Relaxed surfaces of Pd3S8 (R-3)

Miller indices refer to the conventional cell with roughly a = 8.5 Å, c = 9.9 Å. A slab's termination, or an adsorbate's site, needn't be the most stable one. Unless it was free, the lattice is the bulk crystal's, which may come from another functional.

A (10-11) slab with N added as an adsorbate (1 N, 6 Pd and 16 S atoms), relaxed in RPBE with the first 15 atoms held:
23
Lattice="5.9853 0 0 -0.1577 5.9832 0 0 0 24.4673" pbc="T T F"
S 3.337 2.085 5.604
S 4.943 5.077 5.618
Pd 5.621 2.759 6.223
Pd 2.634 5.759 6.225
S 0.374 0.406 6.647
S 2.012 3.404 6.557
S 3.373 0.33 8.904
S 5.114 3.342 8.864
Pd 5.591 5.74 9.48
S 0.241 2.156 10.096
S 1.982 5.168 10.056
S 3.206 2.067 11.914
S 4.944 5.076 11.871
Pd 5.591 2.668 12.471
Pd 2.52 5.659 12.471
S 0.297 0.281 13.039
S 1.995 3.281 13.035
S 5.008 3.125 14.919
S 3.38 0.133 14.967
Pd 5.491 5.542 15.488
S 0.052 1.876 16.174
N 2.69 5.348 16.294
S 1.25 4.902 16.802

A (10-11) slab with N added as an adsorbate (1 N, 6 Pd and 16 S atoms), relaxed in RPBE with the first 15 atoms held:
23
Lattice="5.9853 0 0 -0.1577 5.9832 0 0 0 24.4673" pbc="T T F"
S 3.337 2.085 5.604
S 4.943 5.077 5.618
Pd 5.621 2.759 6.223
Pd 2.634 5.759 6.225
S 0.374 0.406 6.647
S 2.012 3.404 6.557
S 3.373 0.33 8.904
S 5.114 3.342 8.864
Pd 5.591 5.74 9.48
S 0.241 2.156 10.096
S 1.982 5.168 10.056
S 3.206 2.067 11.914
S 4.944 5.076 11.871
Pd 5.591 2.668 12.471
Pd 2.52 5.659 12.471
S 0.29 0.292 13.025
S 1.982 3.276 13.03
S 3.327 0.16 14.935
S 4.925 3.136 14.954
Pd 5.342 5.569 15.632
S 5.913 1.883 16.223
S 2.409 4.969 16.504
N 0.901 4.95 16.713

A (10-11) slab with Pd2S12 beyond the crystal's formula (5 Pd and 20 S atoms), relaxed in r2SCAN:
25
Lattice="5.8667 0 0 -0.1556 5.8647 0 0 0 27.2055" pbc="T T F"
S 4.332 1.837 7.191
S 3.675 5.587 7.241
S 0.046 2.158 8.337
S 2.041 5.279 8.318
S 3.088 2.045 10.086
S 4.825 4.934 10.107
Pd 5.407 2.631 10.665
Pd 2.499 5.548 10.671
S 1.882 3.211 11.21
S 0.233 0.234 11.282
S 3.141 0.204 13.048
S 4.804 3.126 13.028
Pd 5.322 5.465 13.603
S 0.129 1.94 14.177
S 1.792 4.861 14.158
S 4.7 4.832 15.924
S 3.05 1.855 15.995
Pd 5.393 2.434 16.54
Pd 2.278 5.383 16.535
S 0.108 0.132 17.098
S 1.845 3.02 17.12
S 4.887 2.907 18.869
S 2.736 5.652 18.888
S 0.601 3.228 20.014
S 1.102 5.343 19.964

A (10-11) slab with PdS8 beyond the crystal's formula (10 Pd and 32 S atoms), relaxed in r2SCAN:
42
Lattice="8.186 0 0 0 8.4062 0 0 0 27.2055" pbc="T T F"
S 6.518 1.311 7.108
S 0.215 2.346 7.068
S 1.51 1.393 8.229
S 5.19 2.328 8.171
S 7.681 3.457 9.982
S 2.705 4.325 9.977
S 3.544 7.496 10.016
S 6.822 8.284 10.036
Pd 5.694 2.073 10.513
Pd 1.525 2.178 10.527
Pd 1.544 6.313 10.74
Pd 5.582 6.342 10.718
S 3.592 0.886 11.002
S 4.386 4.294 11.126
S 7.651 5.121 11.172
S 0.309 8.354 11.181
S 6.399 2.076 12.893
S 1.506 2.917 12.899
S 2.354 6.262 13.203
S 5.581 7.188 13.214
Pd 7.628 0 13.603
Pd 3.535 4.203 13.603
S 1.49 1.218 13.992
S 4.716 2.144 14.003
S 5.565 5.49 14.307
S 0.671 6.33 14.312
S 6.761 0.052 16.024
S 7.606 3.285 16.034
S 2.685 4.113 16.079
S 3.478 7.52 16.204
Pd 1.488 2.064 16.488
Pd 5.527 2.093 16.466
Pd 5.546 6.228 16.678
Pd 1.376 6.333 16.693
S 0.249 0.122 17.169
S 3.527 0.91 17.189
S 4.365 4.081 17.228
S 7.575 4.95 17.223
S 1.881 6.078 19.034
S 5.561 7.013 18.976
S 6.856 6.06 20.138
S 0.553 7.096 20.098

A (10-11) slab with S8 beyond the crystal's formula (12 Pd and 40 S atoms), relaxed in r2SCAN:
52
Lattice="5.8667 0 0 0.3113 11.7294 0 0 0 27.2055" pbc="T T F"
S 5.805 2.228 7.104
S 3.635 6.49 7.064
S 1.965 1.58 7.222
S 0.566 8.264 7.248
Pd 5.902 6.061 7.784
S 5.293 3.761 8.334
S 2.372 5.536 8.289
S 5.269 9.44 8.293
S 2.404 11.665 8.331
S 2.227 8.574 10.026
S 4.933 0.91 10.086
S 2.106 2.713 10.144
S 5.13 6.759 10.095
Pd 5.778 9.114 10.647
Pd 2.617 0.367 10.659
Pd 5.627 3.224 10.697
Pd 2.77 6.22 10.655
S 3.431 9.736 11.177
S 0.518 11.481 11.249
S 3.299 3.867 11.282
S 0.404 5.615 11.283
S 3.152 0.961 13.013
S 0.261 2.714 13.038
S 3.296 6.841 13.017
S 0.427 8.576 13.048
Pd 5.478 0.4 13.603
Pd 5.633 6.264 13.603
S 4.973 3.953 14.157
S 2.104 5.688 14.188
S 5.139 9.814 14.167
S 2.248 11.567 14.193
S 4.996 6.913 15.922
S 2.1 8.661 15.924
S 4.882 1.048 15.957
S 1.968 2.793 16.029
Pd 2.472 0.432 16.546
Pd 5.64 9.305 16.509
Pd 5.489 3.415 16.559
Pd 2.63 6.309 16.55
S 0.27 5.77 17.111
S 3.294 9.816 17.061
S 0.466 11.619 17.119
S 3.173 3.954 17.18
S 2.996 0.864 18.875
S 0.131 3.088 18.913
S 3.028 6.993 18.917
S 5.973 8.768 18.872
Pd 5.365 6.467 19.421
S 4.834 4.265 19.957
S 3.435 10.949 19.984
S 1.765 6.039 20.142
S 5.461 10.301 20.102

A (10-11) slab with Pd2S4 beyond the crystal's formula (8 Pd and 20 S atoms), relaxed in r2SCAN:
28
Lattice="5.8667 0 0 -0.1556 5.8647 0 0 0 27.1891" pbc="T T F"
S 3.264 2.042 6.948
S 4.842 4.973 6.948
Pd 5.506 2.695 7.575
Pd 2.579 5.637 7.577
S 0.36 0.396 7.998
S 1.975 3.321 7.959
S 3.342 0.349 10.11
S 4.988 3.348 10.097
Pd 5.482 5.665 10.683
S 0.264 2.159 11.245
S 1.962 5.063 11.206
S 3.134 2.025 13.015
S 4.836 4.965 12.991
Pd 5.478 2.613 13.595
Pd 2.466 5.545 13.595
S 0.252 0.261 14.198
S 1.955 3.201 14.174
S 4.824 3.066 15.944
S 3.127 0.163 15.983
Pd 5.317 5.425 16.506
S 0.101 1.877 17.092
S 1.747 4.876 17.08
S 3.113 1.904 19.23
S 4.729 4.83 19.191
Pd 5.45 2.53 19.614
Pd 2.354 5.453 19.612
S 0.246 0.252 20.241
S 1.825 3.183 20.241

A (10-11) slab with PdS4 beyond the crystal's formula (7 Pd and 20 S atoms), relaxed in r2SCAN:
27
Lattice="5.8667 0 0 -0.1556 5.8647 0 0 0 27.2055" pbc="T T F"
S 5.098 3.417 7.104
S 3.421 0.387 7.198
Pd 5.504 5.689 7.795
S 0.261 2.18 8.303
S 2.014 5.099 8.259
S 3.118 2.005 10.058
S 4.833 4.925 10.101
Pd 5.461 2.585 10.66
Pd 2.458 5.538 10.654
S 1.946 3.176 11.224
S 0.254 0.239 11.269
S 3.151 0.194 13.044
S 4.819 3.116 13.009
Pd 5.322 5.465 13.603
S 0.114 1.95 14.197
S 1.782 4.872 14.162
S 4.679 4.827 15.936
S 2.987 1.889 15.981
Pd 5.339 2.481 16.546
Pd 2.319 5.392 16.551
S 0.1 0.141 17.104
S 1.815 3.06 17.147
S 4.671 2.885 18.902
S 2.763 5.831 18.946
Pd 5.14 5.242 19.41
S 1.512 4.678 20.007
S 5.702 1.649 20.101

A (10-11) slab with Pd2S8 beyond the crystal's formula (14 Pd and 40 S atoms), relaxed in r2SCAN:
54
Lattice="8.186 0 0 0 8.4062 0 0 0 27.1891" pbc="T T F"
S 7.492 3.444 6.9
S 3.676 7.455 7.06
S 2.727 4.338 7.152
S 6.919 8.361 7.15
S 3.693 1.013 7.483
Pd 5.77 2.054 7.72
Pd 1.617 6.306 7.811
Pd 5.659 6.387 7.772
S 7.662 5.09 8.026
S 4.46 4.295 8.177
S 0.414 8.35 8.275
S 1.828 2.883 10.048
S 6.669 2.089 10.09
S 2.499 6.246 10.136
S 5.784 7.194 10.174
Pd 7.86 0.002 10.688
Pd 3.766 4.217 10.675
S 4.997 2.136 11.2
S 1.739 1.312 11.268
S 5.782 5.516 11.28
S 0.839 6.305 11.262
S 6.929 0.005 12.981
S 7.737 3.378 13.002
S 2.84 4.199 12.984
S 3.634 7.563 13.035
Pd 1.602 2.113 13.577
Pd 5.701 2.118 13.568
Pd 1.593 6.288 13.621
Pd 5.692 6.293 13.612
S 3.66 0.843 14.154
S 4.454 4.207 14.205
S 7.743 5.029 14.187
S 0.365 8.401 14.208
S 6.455 2.101 15.927
S 1.511 2.89 15.909
S 5.555 7.094 15.922
S 2.297 6.27 15.989
Pd 3.528 4.19 16.514
Pd 7.62 8.404 16.501
S 1.51 1.212 17.015
S 4.795 2.16 17.053
S 5.466 5.523 17.141
S 0.625 6.317 17.099
S 6.88 0.056 18.914
S 2.834 4.111 19.012
S 7.818 3.316 19.163
Pd 1.635 2.019 19.417
Pd 5.677 2.1 19.378
Pd 1.524 6.352 19.469
S 3.601 7.393 19.706
S 0.375 0.046 20.039
S 4.567 4.068 20.037
S 3.618 0.952 20.129
S 7.988 4.962 20.289

A (10-11) slab with PdS10 beyond the crystal's formula (10 Pd and 34 S atoms), relaxed in r2SCAN:
44
Lattice="5.8667 0 0 0.3113 11.7294 0 0 0 27.2055" pbc="T T F"
S 1.761 2.948 6.556
S 3.133 1.592 7.319
S 1.053 4.495 7.798
S 2.392 5.91 8.206
S 2.323 0.038 8.304
S 5.032 1.03 10.034
S 5.142 6.879 10.016
S 2.217 8.623 9.981
S 2.069 2.726 10.163
Pd 2.685 0.402 10.648
Pd 2.797 6.202 10.585
Pd 5.825 9.139 10.636
Pd 5.672 3.291 10.705
S 3.508 9.763 11.074
S 3.357 3.914 11.17
S 0.414 5.672 11.18
S 0.594 11.515 11.168
S 3.152 0.974 13.022
S 3.291 6.838 13.009
S 0.259 2.707 13.12
S 0.418 8.562 13.066
Pd 5.478 0.4 13.603
Pd 5.633 6.264 13.603
S 4.982 3.967 14.139
S 5.141 9.821 14.086
S 2.109 5.69 14.196
S 2.247 11.555 14.183
S 4.806 1.014 16.037
S 4.986 6.857 16.026
S 2.043 8.615 16.036
S 1.892 2.766 16.132
Pd 5.595 9.238 16.501
Pd 2.404 0.397 16.557
Pd 5.442 3.39 16.57
Pd 2.602 6.326 16.62
S 3.33 9.802 17.043
S 3.183 3.906 17.224
S 0.258 5.65 17.19
S 0.368 11.499 17.172
S 2.765 0.761 18.901
S 3.008 6.619 19
S 4.346 8.034 19.407
S 2.267 10.937 19.887
S 3.639 9.58 20.65

A (10-11) slab with Pd2S10 beyond the crystal's formula (14 Pd and 42 S atoms), relaxed in r2SCAN:
56
Lattice="5.8667 0 0 0.3113 11.7294 0 0 0 30.6834" pbc="T T F"
S 0.273 1.379 7.763
S 1.033 2.96 8.723
S 3.487 0.272 8.75
S 3.758 6.511 8.878
S 0.731 8.211 8.982
Pd 6.033 11.492 9.385
Pd 6.017 6.042 9.576
S 5.437 3.741 9.938
S 2.526 11.121 10.029
S 2.501 5.492 10.065
S 5.405 9.336 10.131
S 5.089 0.707 11.736
S 2.239 2.489 11.751
S 5.268 6.631 11.913
S 2.374 8.398 11.866
Pd 5.789 3.079 12.312
Pd 2.726 0.156 12.366
Pd 2.916 6.045 12.424
Pd 5.929 8.947 12.481
S 3.46 3.641 12.894
S 0.555 5.444 13.037
S 3.567 9.551 13.023
S 0.671 11.328 12.971
S 3.297 0.794 14.74
S 0.404 2.53 14.711
S 3.452 6.67 14.75
S 0.595 8.432 14.857
Pd 5.633 0.24 15.342
Pd 5.789 6.104 15.342
S 5.116 3.777 15.827
S 2.259 5.539 15.934
S 2.414 11.415 15.944
S 5.307 9.679 15.972
S 5.156 6.764 17.646
S 5.04 0.881 17.712
S 2.144 2.658 17.661
S 2.251 8.568 17.789
Pd 5.649 3.262 18.202
Pd 2.674 0.324 18.318
Pd 2.795 6.164 18.26
Pd 5.789 9.13 18.371
S 3.337 3.811 18.817
S 0.443 5.578 18.771
S 3.472 9.72 18.933
S 0.622 11.502 18.948
S 0.306 2.873 20.552
S 3.21 6.717 20.618
S 3.185 1.087 20.654
S 0.274 8.468 20.746
Pd 5.561 6.167 21.108
Pd 5.545 0.717 21.298
S 4.98 3.998 21.701
S 1.953 5.698 21.805
S 1.913 0.207 21.933
S 4.678 9.249 21.961
S 5.438 10.83 22.921

A (10-11) slab with PdS12 beyond the crystal's formula (10 Pd and 36 S atoms), relaxed in r2SCAN:
46
Lattice="8.186 0 0 0 8.4062 0 0 0 27.2055" pbc="T T F"
S 0.349 2.197 7.138
S 6.69 1.096 7.167
S 3.908 5.639 7.771
S 5.293 2.103 8.154
S 1.639 1.335 8.385
S 5.714 5.565 8.424
S 2.791 4.408 9.833
S 7.794 3.438 10.018
S 3.577 7.628 10.086
S 6.961 8.365 10.11
Pd 5.765 2.074 10.529
Pd 1.593 2.175 10.64
Pd 1.631 6.347 10.747
Pd 5.703 6.409 10.662
S 4.446 4.26 10.948
S 3.646 0.961 11.133
S 7.791 5.106 11.186
S 0.371 8.342 11.326
S 6.4 2.125 12.915
S 1.509 2.98 12.998
S 5.6 7.121 13.049
S 2.394 6.259 13.243
Pd 7.628 0 13.603
Pd 3.535 4.203 13.603
S 4.676 2.147 13.962
S 1.471 1.285 14.156
S 5.562 5.426 14.208
S 0.67 6.281 14.291
S 6.7 0.064 15.88
S 7.466 3.3 16.019
S 3.424 7.445 16.073
S 2.625 4.146 16.258
Pd 1.368 1.997 16.543
Pd 5.439 2.059 16.459
Pd 5.478 6.231 16.566
Pd 1.305 6.332 16.676
S 0.11 0.041 17.095
S 3.493 0.779 17.119
S 7.462 4.968 17.188
S 4.279 3.998 17.372
S 1.357 2.841 18.781
S 5.432 7.071 18.821
S 1.777 6.303 19.051
S 3.162 2.767 19.434
S 0.381 7.31 20.039
S 6.721 6.209 20.068

A (10-11) slab with S12 beyond the crystal's formula (12 Pd and 44 S atoms), relaxed in r2SCAN:
56
Lattice="8.186 0 0 0 8.4062 0 0 0 30.7444" pbc="T T F"
S 7.506 5.87 6.798
S 1.198 6.461 7.154
S 7.364 4.124 7.926
S 2.692 4.27 9.015
S 3.546 7.453 8.979
S 6.692 8.232 9.015
S 3.459 0.897 9.515
Pd 1.484 6.274 9.551
Pd 5.485 6.321 9.73
S 7.543 4.944 9.794
S 0.178 8.297 10.043
S 4.307 4.257 10.172
S 1.584 2.89 11.859
S 2.259 6.256 11.855
S 6.482 2.073 11.962
S 5.533 7.182 11.965
Pd 7.639 0 12.471
Pd 3.543 4.202 12.472
S 4.81 2.105 13.038
S 0.587 6.31 13.001
S 1.518 1.301 13.051
S 5.558 5.5 13.084
S 6.703 0 14.778
S 7.491 3.382 14.776
S 2.615 4.194 14.751
S 3.428 7.571 14.802
Pd 1.366 2.098 15.336
Pd 5.464 2.112 15.382
Pd 1.383 6.294 15.362
Pd 5.482 6.308 15.408
S 3.42 0.836 15.942
S 0.145 0 15.966
S 4.233 4.212 15.993
S 7.543 5.024 15.968
S 6.261 2.096 17.743
S 1.29 2.906 17.661
S 2.037 6.301 17.706
S 5.33 7.105 17.694
Pd 7.395 0 18.273
Pd 3.304 4.204 18.272
S 1.314 1.224 18.78
S 0.365 6.333 18.782
S 4.588 2.15 18.889
S 5.263 5.516 18.886
S 2.541 4.149 20.572
S 6.67 0.109 20.701
Pd 1.363 2.085 21.015
S 7.491 3.462 20.95
Pd 5.364 2.132 21.193
S 3.388 7.509 21.229
S 0.156 0.174 21.729
S 4.156 4.136 21.729
S 3.302 0.953 21.766
S 7.67 4.282 22.818
S 5.649 1.945 23.591
S 7.527 2.537 23.947

A (10-11) slab with CH3 added as an adsorbate (1 C, 3 H, 12 Pd and 32 S atoms), relaxed in r2SCAN with the first 22 atoms held:
48
Lattice="5.7111 5.8647 0 -6.0224 5.8647 0 0 0 24.266" pbc="T T F"
S 0.244 0.299 5.685
S 1.818 3.228 5.672
S 0.088 6.163 5.685
S 1.663 9.093 5.672
Pd -0.425 2.577 6.308
Pd -3.516 5.499 6.313
Pd 2.351 5.499 6.313
Pd -0.581 8.441 6.308
S -1.146 4.874 6.733
S 4.72 4.874 6.733
S -2.916 7.811 6.686
S 2.951 7.811 6.686
S 0.105 1.955 8.813
S -0.051 7.819 8.813
S -4.079 4.878 8.852
S 1.788 4.878 8.852
Pd -0.545 5.465 9.413
Pd 5.322 5.465 9.413
S -1.038 3.111 10.014
S -2.878 6.053 9.975
S 2.989 6.053 9.975
S -1.194 8.976 10.014
S 0.259 0.295 11.715
S 0.11 6.134 11.709
S 1.949 3.225 11.789
S 1.799 9.101 11.784
Pd -0.386 2.641 12.366
Pd -3.38 5.587 12.363
Pd 2.474 5.582 12.357
Pd -0.546 8.536 12.353
S -1.018 4.963 12.893
S 4.82 4.986 12.878
S -2.884 7.92 12.949
S 2.969 7.915 12.95
S 0.161 7.993 14.74
S 0.291 2.222 14.757
S 2.032 5.133 14.786
S -3.863 5.161 14.774
Pd -0.357 5.692 15.249
Pd 5.528 5.79 15.215
S 3.287 6.323 15.829
S -0.773 3.446 15.95
S -2.578 6.274 15.864
S -0.887 9.325 15.958
H 1.173 9.455 17.206
C 0.141 9.209 17.446
H 0.06 8.198 17.841
H -0.273 9.926 18.154

A (40-41) slab (18 Pd and 48 S atoms), relaxed in r2SCAN+rVV10 with the first 28 atoms held:
66
Lattice="8.3587 0 0 4.1794 13.3234 0 0 0 26.7181" pbc="T T F"
S 3.354 5.23 11.066
S 11.266 11.889 11.053
S 8.359 5.952 11.409
S 8.359 3.987 11.77
S 5.005 4.709 12.113
S 9.631 11.373 12.126
Pd 4.179 0.137 12.479
S 6.261 1.45 12.5
Pd 6.269 6.799 12.479
Pd 10.448 6.799 12.479
S 6.277 12.148 12.459
S 2.907 2.224 12.833
S 7.533 8.889 12.846
S 4.179 9.61 13.188
S 4.179 7.646 13.55
S 1.272 1.709 13.906
S 9.184 8.368 13.893
S 6.277 2.483 14.239
Pd 8.359 3.796 14.259
S 2.082 5.108 14.28
Pd 6.269 10.458 14.259
Pd 10.448 10.458 14.259
S 7.087 5.883 14.612
S 11.713 12.547 14.626
S 8.359 13.269 14.968
S 8.359 11.305 15.33
S 5.451 5.367 15.686
S 5.005 12.026 15.672
S 7.347 11.895 7.246
S 9.308 11.441 7.72
S 4.199 12.383 7.884
Pd 6.635 9.87 8.083
S 4.314 10.376 8.207
Pd 9.157 9.372 8.567
S 6.385 7.672 8.728
Pd 6.247 13.219 8.813
S 10.584 7.523 8.875
Pd 10.452 13.153 8.868
S 7.462 1.891 9.197
Pd 8.432 6.841 9.247
S 4.176 2.641 9.527
S 4.185 0.599 9.756
S 0.835 1.324 10.213
S 5.264 7.737 10.464
S 10.537 8.616 10.612
Pd 6.22 3.238 10.701
Pd 2.118 3.265 10.714
Pd 4.198 9.902 10.718
S 6.29 11.105 10.745
Pd 6.296 0.739 16.003
S 2.164 6.135 16.009
Pd 4.161 7.404 16.018
Pd 2.051 0.657 16.134
S 6.169 8.747 16.139
S 11.308 9.495 16.417
S 8.414 3.538 16.663
S 8.345 1.607 17.029
S 3.154 2.559 17.04
S 5.07 2.241 17.507
S 9.801 9.128 17.691
Pd 8.453 11.019 17.843
S 6.537 9.516 18.023
S 10.219 12.536 18.111
S 6.762 12.65 18.343
S 5.37 11.151 18.636
S 5.353 0.852 19.116

A (02-21) slab (9 Pd and 24 S atoms), relaxed in r2SCAN+rVV10:
33
Lattice="8.1371 0 0 -3.8439 7.1719 0 0 0 23.8344" pbc="T T F"
S 0.386 1.446 6.71
S -3.144 6.635 6.828
S 3.406 5.361 7.163
S -0.061 4.741 7.494
Pd 1.675 6.168 8.531
Pd -0.367 2.583 8.592
Pd -1.986 5.691 8.66
S 3.695 0.266 9.199
S 6.95 0.572 9.646
S 1.946 2.735 9.985
S -1.251 4.091 10.179
S -3.392 6.677 10.337
S 5.093 3.228 10.649
S 1.9 4.601 10.678
S 3.794 0.242 11.221
Pd 1.81 1.352 11.917
Pd 5.878 1.352 11.917
Pd 3.956 4.938 11.917
S -0.175 2.463 12.613
S -2.125 5.276 13.157
S 2.819 6.648 13.185
S 3.167 3.2 13.497
S 1.026 5.786 13.655
S -2.17 7.141 13.849
S 4.807 2.132 14.188
S -0.076 2.439 14.635
Pd 3.986 0.122 15.242
Pd 1.762 4.185 15.174
Pd -1.9 3.709 15.304
S -0.164 5.136 16.341
S 4.507 4.516 16.671
S 2.92 3.241 17.007
S 3.233 1.258 17.125

A (4-1-32) slab (18 Pd and 48 S atoms), relaxed in r2SCAN+rVV10 with the first 34 atoms held:
66
Lattice="5.8327 0 0 0.6268 18.2845 0 0 0 28.3891" pbc="T T F"
S 2.4 6.228 11.428
S 0.561 3.086 11.613
S 3.896 16.455 11.781
S 5.562 13.366 11.956
Pd 5.911 6.584 12.164
Pd 6.224 15.727 12.164
S 1.054 18.088 12.372
S 2.72 14.998 12.547
S 5.429 10.083 12.716
S 3.59 6.94 12.9
Pd 3.073 9.348 13.093
S 2.556 11.755 13.286
S 0.718 8.613 13.471
S 3.426 3.697 13.639
S 5.092 0.607 13.815
Pd 5.754 2.969 14.023
Pd 6.068 12.111 14.023
S 0.584 5.33 14.23
S 2.25 2.24 14.406
S 5.585 15.609 14.574
S 3.747 12.467 14.759
Pd 3.23 14.874 14.952
S 2.713 17.281 15.145
S 0.874 14.139 15.33
S 3.583 9.223 15.498
S 5.249 6.134 15.673
Pd 5.911 8.495 15.881
Pd 6.224 17.637 15.881
S 0.741 10.856 16.089
S 2.407 7.767 16.265
S 5.115 2.851 16.433
S 3.903 17.993 16.618
Pd 2.76 2.116 16.81
S 2.243 4.523 17.003
S 5.452 12.23 7.48
S 2.592 13.895 7.54
S 0.984 10.832 8.178
Pd 3.196 11.723 8.255
Pd 6.182 14.258 8.392
S 5.581 17.743 8.81
S 3.898 14.709 8.954
Pd 3.314 16.984 9.234
S 2.088 0.975 9.384
S 3.935 9.848 9.451
S 1.022 16.237 9.468
Pd 5.67 1.214 10.252
Pd 6.109 10.419 10.399
S 1.055 12.7 10.647
S 2.435 9.31 10.732
S 5.24 4.627 10.829
S 3.399 1.62 10.866
Pd 2.893 3.905 11.252
S 0.441 1.349 17.142
S 3.687 14.709 17.416
S 5.439 11.701 17.531
Pd 5.727 4.801 17.72
Pd 6.017 14.015 17.687
S 0.829 16.365 18.015
S 2.435 13.334 18.178
S 3.483 5.209 18.431
S 3.194 1.955 19.253
S 5.517 17.222 19.419
Pd 5.551 1.245 19.467
S 0.254 3.591 19.787
S 1.96 0.576 20.005
S 4.797 4.168 21.117

A (31-42) slab (18 Pd and 48 S atoms), relaxed in r2SCAN+rVV10 with the first 28 atoms held:
66
Lattice="5.8327 0 0 -0.6268 18.2845 0 0 0 26.5185" pbc="T T F"
S 0.27 4.968 11.044
Pd 5.598 2.558 11.226
Pd 5.284 11.7 11.226
S 5.092 0.147 11.409
S 1.78 12.436 11.596
S 4.802 8.202 11.778
S 2.086 2.166 11.944
Pd 2.446 8.937 12.156
S 2.806 15.708 12.367
S 0.091 9.672 12.533
S 3.112 5.438 12.716
S -0.2 17.727 12.903
Pd 5.441 6.174 13.085
Pd 5.127 15.316 13.085
S 4.622 12.905 13.267
S 1.937 6.909 13.454
S 4.958 2.676 13.636
S 1.616 14.924 13.803
Pd 2.603 3.411 14.014
S 2.963 10.181 14.225
S 0.247 4.145 14.392
S 2.642 18.196 14.574
S -0.043 12.2 14.761
Pd 5.598 0.647 14.943
Pd 5.284 9.79 14.943
S 4.779 7.379 15.126
S 2.093 1.383 15.313
S 4.488 15.434 15.495
S 3.458 3.381 7.358
S 4.903 11.006 7.613
S 2.062 4.789 7.823
S 5.104 0.445 7.879
Pd 5.689 4.022 8.019
Pd 2.892 1.301 8.338
S 0.57 1.91 8.54
S 3.266 8.468 8.666
S 2.865 16.079 8.805
S 0.11 10.426 9.141
Pd 5.099 16.912 9.233
Pd 5.527 8.103 9.425
S 1.594 17.601 9.431
S 4.99 5.737 9.473
S 4.584 13.519 9.801
S 2.028 7.702 10.05
Pd 2.337 14.309 10.257
S 3.333 2.878 10.534
S -0.04 15.038 10.467
S 2.933 10.93 10.84
S 1.774 9.372 15.683
Pd 2.158 16.234 15.911
S 3.028 4.721 16.109
S -0.222 16.968 16.249
S -0.005 6.682 16.689
Pd 5.384 4.345 16.751
Pd 5.24 13.558 16.791
S 4.849 2.065 17.018
Pd 2.353 11.138 17.123
S 4.58 10.219 17.237
S 1.536 14.511 17.415
S 1.793 3.995 17.52
S 0.116 11.602 17.908
S 3.06 13.222 17.884
S 2.711 17.6 17.913
Pd 5.061 17.623 18.532
S 5.755 1.61 18.747
S 1.361 17.314 19.351

A (21-31) slab (12 Pd and 32 S atoms), relaxed in r2SCAN+rVV10 with the first 18 atoms held:
44
Lattice="5.8327 0 0 -0.4701 12.8928 0 0 0 25.858" pbc="T T F"
S 0.404 3.273 10.811
S 4.935 6.579 11.071
S 1.929 8.654 11.31
S 2.956 12.002 11.601
Pd 5.284 12.784 11.861
S 2.25 0.672 12.12
S 3.276 4.021 12.412
S 0.27 6.096 12.651
S 4.802 9.402 12.911
Pd 5.598 3.737 13.179
Pd 2.446 10.183 13.179
S 0.091 10.965 13.446
S 5.092 1.378 13.706
S 2.086 3.453 13.946
S 3.112 6.802 14.237
Pd 5.441 7.583 14.496
S 1.937 8.364 14.756
S 2.963 11.713 15.047
S 3.6 1.132 7.258
Pd 5.724 0.824 8.089
S 5.076 11.427 8.234
S 2.247 0.941 8.71
S 3.287 4.288 8.981
S 1.924 5.765 9.172
Pd 5.53 5.003 9.428
S 3.17 9.166 9.811
S 0.161 11.141 9.983
S 5.137 1.643 10.303
Pd 2.779 2.475 10.547
Pd 5.429 8.906 10.591
S 0.478 0.941 15.235
S 4.98 4.318 15.644
Pd 2.613 5.086 15.819
Pd 5.29 11.453 15.767
S 0.319 5.918 16.128
S 4.819 9.117 16.367
S 1.761 11.137 16.603
Pd 5.725 2.598 17.099
S 2.044 3.687 17.59
Pd 2.819 0.232 17.732
S 0.008 8.685 17.952
S 4.587 12.233 17.972
S 3.545 2.402 18.184
S 0.599 0.806 18.433

A (12-32) slab (15 Pd and 40 S atoms), relaxed in r2SCAN+rVV10 with the first 29 atoms held:
55
Lattice="8.1371 0 0 -0.2247 10.1901 0 0 0 28.8694" pbc="T T F"
S 0.852 3.611 11.663
S 6.884 6.328 11.921
S 5.763 2.956 12.168
Pd 3.732 1.572 12.407
S 3.614 5.656 12.399
S 3.624 7.679 12.414
S 1.7 0.188 12.646
S 0.355 7.006 12.893
S 6.386 9.724 13.151
Pd 1.585 4.953 13.602
Pd 5.653 4.953 13.602
S 4.921 0.182 14.053
S 2.815 2.9 14.311
S 1.47 9.718 14.558
S 7.683 2.227 14.79
S 7.693 4.25 14.804
Pd 7.575 8.334 14.797
S 5.544 6.95 15.036
S 4.423 3.578 15.283
S 2.318 6.296 15.541
Pd 1.585 1.525 15.992
Pd 5.653 1.525 15.992
S 0.627 6.944 16.444
S 6.659 9.662 16.702
S 5.538 6.29 16.949
S 3.624 0.822 17.195
Pd 3.507 4.906 17.188
S 3.389 8.989 17.18
S 1.475 3.522 17.427
S 7.013 2.736 7.474
S 0.498 3.427 8.434
S 6.631 6.19 8.517
S 7.886 0.014 8.633
Pd 6.05 1.516 9.206
S 4.997 6.95 9.299
Pd 1.474 1.489 9.404
S 2.699 9.779 9.574
S 7.757 8.636 9.956
Pd 7.742 4.884 10.11
S 5.566 3.539 10.25
S 4.666 0.155 10.563
S 2.605 2.971 10.77
Pd 5.643 8.326 11.188
Pd 1.592 8.395 11.249
S 0.398 0.264 17.605
S 6.275 3.045 17.787
Pd 1.227 8.543 18.333
Pd 5.557 8.306 18.352
S 4.637 3.638 18.785
Pd 7.301 1.685 19.337
S 1.19 2.949 19.344
S 0.987 6.497 19.561
S 7.625 7.807 19.741
S 5.46 10.169 19.922
S 7.298 0.121 21.087
